Relaxed structures: I41md NbP(101) on P63/mmc Hf2S(10-10)

2 cells of NbP(101) on 1 of Hf2S(10-10), with [010] along [1-210]; the film is strained by +0.9% and −1.4% in the plane and +0.2% along its normal. The learned potential PET-MAD placed the film on the substrate, for up to three pairs of terminations. DFT then relaxed up to 6 Å on each side of the interface, with the rest of the substrate held and the rest of the film rigid, and the same atoms of each slab alone.

The interface (16 Hf, 16 Nb, 16 P and 8 S atoms), relaxed in r2SCAN+rVV10:
56
Lattice="3.3657 0 0 0 11.71 0 0 0 38.4" pbc="T T F"
S 0.001 8.782 7.131
Hf 1.684 7.095 8.183
Hf 1.678 10.474 8.18
Hf 3.364 1.066 9.161
Hf 0.002 4.784 9.162
S 1.684 2.927 9.937
S 1.681 8.784 10.114
Hf 3.362 7.029 11.06
Hf 3.365 10.539 11.063
Hf 1.683 1.199 11.992
Hf 1.682 4.66 11.995
S 0 2.928 12.98
S 0 8.783 12.98
Hf 1.683 7.067 13.992
Hf 1.683 10.464 14.077
Hf 0 1.13 14.825
Hf 0 4.716 14.829
S 1.683 2.938 15.67
S 1.684 8.715 16.014
Hf 0.002 7.015 17.065
Hf 0.002 10.32 17.219
Hf 1.684 1.136 17.463
Hf 1.685 4.547 17.604
S 0.001 2.78 18.462
P 1.685 10.842 19.221
P 0.003 5.476 19.399
Nb 1.686 7.224 19.835
Nb 0.002 0.903 19.974
Nb 1.686 3.896 20.636
Nb 0.003 9.676 20.707
P 1.686 1.557 21.709
P 0.003 7.426 21.704
P 0.003 4.27 22.493
P 1.686 10.131 22.534
Nb 1.686 6.066 23.042
Nb 0.003 0.221 23.092
Nb 1.686 2.912 23.849
Nb 0.003 8.773 23.858
P 1.686 0.639 24.927
P 0.003 6.494 24.927
P 0.003 3.339 25.719
P 1.686 9.194 25.719
Nb 1.687 5.139 26.256
Nb 0.004 10.994 26.256
Nb 1.687 1.996 27.061
Nb 0.004 7.851 27.061
P 0.003 5.551 28.099
P 1.686 11.406 28.099
P 0.005 2.408 28.967
P 1.688 8.263 28.967
Nb 1.688 4.255 29.488
Nb 0.005 10.11 29.488
Nb 1.69 0.986 30.13
Nb 0.007 6.841 30.13
P 3.361 4.767 31.336
P 1.679 10.622 31.336

The strained slab of I41md NbP(101) alone (16 Nb and 16 P atoms), relaxed in r2SCAN+rVV10:
32
Lattice="3.3657 0 0 0 11.71 0 0 0 25.6" pbc="T T F"
P 0.006 5.182 6.853
P 1.689 11.037 6.853
Nb 0.006 1.073 7.352
Nb 1.689 6.928 7.352
Nb 1.689 3.834 8.109
Nb 0.006 9.689 8.109
P 1.689 1.537 9.12
P 0.006 7.392 9.12
P 0.006 4.226 9.96
P 1.689 10.081 9.96
Nb 0.006 0.185 10.473
Nb 1.689 6.04 10.473
Nb 1.689 2.869 11.274
Nb 0.006 8.724 11.274
P 1.688 0.593 12.35
P 0.005 6.448 12.35
P 0.006 3.293 13.142
P 1.688 9.148 13.142
Nb 1.69 5.094 13.679
Nb 0.007 10.949 13.679
Nb 1.69 1.951 14.484
Nb 0.007 7.806 14.484
P 0.005 5.506 15.522
P 1.688 11.361 15.522
P 0.007 2.363 16.39
P 1.69 8.218 16.39
Nb 1.69 4.21 16.911
Nb 0.007 10.065 16.911
Nb 1.692 0.941 17.553
Nb 0.01 6.796 17.553
P 3.364 4.722 18.759
P 1.681 10.577 18.759

The interface (16 Hf, 16 Nb, 16 P and 8 S atoms), relaxed in r2SCAN+rVV10:
56
Lattice="3.3657 0 0 0 11.71 0 0 0 38.4" pbc="T T F"
S 0.001 8.782 7.342
Hf 1.684 7.095 8.395
Hf 1.678 10.474 8.391
Hf 3.364 1.066 9.373
Hf 0.002 4.784 9.374
S 1.684 2.927 10.149
S 1.681 8.784 10.326
Hf 3.362 7.029 11.271
Hf 3.365 10.539 11.275
Hf 1.683 1.199 12.204
Hf 1.682 4.66 12.206
S 0 2.928 13.192
S 0 8.783 13.192
Hf 1.682 7.033 14.315
Hf 1.683 10.383 14.381
Hf 0 1.082 14.896
Hf 3.365 4.673 15.077
S 1.683 2.886 15.795
S 1.683 8.577 16.423
Hf 1.683 0.961 17.398
Hf 0 10.266 17.428
Hf 1.683 4.357 17.821
Hf 0 7.157 17.942
S 0 2.467 18.445
P 1.683 11.037 19.379
P 0 5.227 19.596
P 1.683 7.853 20.024
P 0 2.13 20.583
Nb 0 9.65 20.703
Nb 1.683 3.94 21.003
Nb 1.683 0.679 21.614
Nb 0 6.632 21.606
P 1.683 10.104 22.643
P 0 4.37 22.782
P 0 1.141 23.5
P 1.683 7.028 23.481
Nb 0 8.822 24.022
Nb 1.683 2.956 24.055
Nb 0 5.67 24.84
Nb 1.683 11.525 24.84
P 0 3.387 25.912
P 1.683 9.242 25.912
P 0 0.171 26.714
P 1.683 6.026 26.714
Nb 1.684 1.996 27.205
Nb 0.001 7.851 27.205
Nb 0.001 4.721 28.093
Nb 1.684 10.575 28.093
P 0.002 2.388 29.007
P 1.685 8.243 29.007
P 1.685 5.151 30.08
P 0.002 11.006 30.08
Nb 1.685 1.185 30.37
Nb 0.003 7.04 30.37
Nb 0.002 3.585 31.052
Nb 1.685 9.44 31.052

The strained slab of I41md NbP(101) alone (16 Nb and 16 P atoms), relaxed in r2SCAN+rVV10:
32
Lattice="3.3657 0 0 0 11.71 0 0 0 25.6" pbc="T T F"
P 0 5.333 7.062
P 1.683 11.188 7.062
P 0 2.099 7.837
P 1.683 7.954 7.837
Nb 1.683 3.929 8.302
Nb 0 9.784 8.302
Nb 1.683 0.767 9.105
Nb 0 6.622 9.105
P 0 4.324 10.201
P 1.683 10.179 10.201
P 0 1.158 11.034
P 1.683 7.013 11.034
Nb 1.683 2.969 11.554
Nb 0 8.824 11.554
Nb 0 5.667 12.354
Nb 1.683 11.521 12.354
P 0 3.383 13.425
P 1.683 9.238 13.425
P 0 0.167 14.228
P 1.683 6.022 14.228
Nb 1.684 1.992 14.719
Nb 0.001 7.847 14.719
Nb 0.002 4.716 15.607
Nb 1.684 10.571 15.607
P 0.002 2.384 16.521
P 1.685 8.239 16.521
P 1.685 5.147 17.594
P 0.002 11.002 17.594
Nb 1.686 1.181 17.884
Nb 0.003 7.036 17.884
Nb 0.002 3.581 18.565
Nb 1.685 9.436 18.565
